Relaxed structures: bilayer HfNBr (group 59)

The layers stand free in vacuum.

One layer alone (2 Br, 2 Hf and 2 N atoms), relaxed in r2SCAN+rVV10:
6
Lattice="3.5569 0 0 0 4.0986 0 0 0 29.16" pbc="T T F"
Br 0 2.049 15.97
Hf 1.778 2.049 18.043
N 1.778 0 18.601
N 0 2.049 19.211
Hf 0 0 19.77
Br 1.778 0 21.842
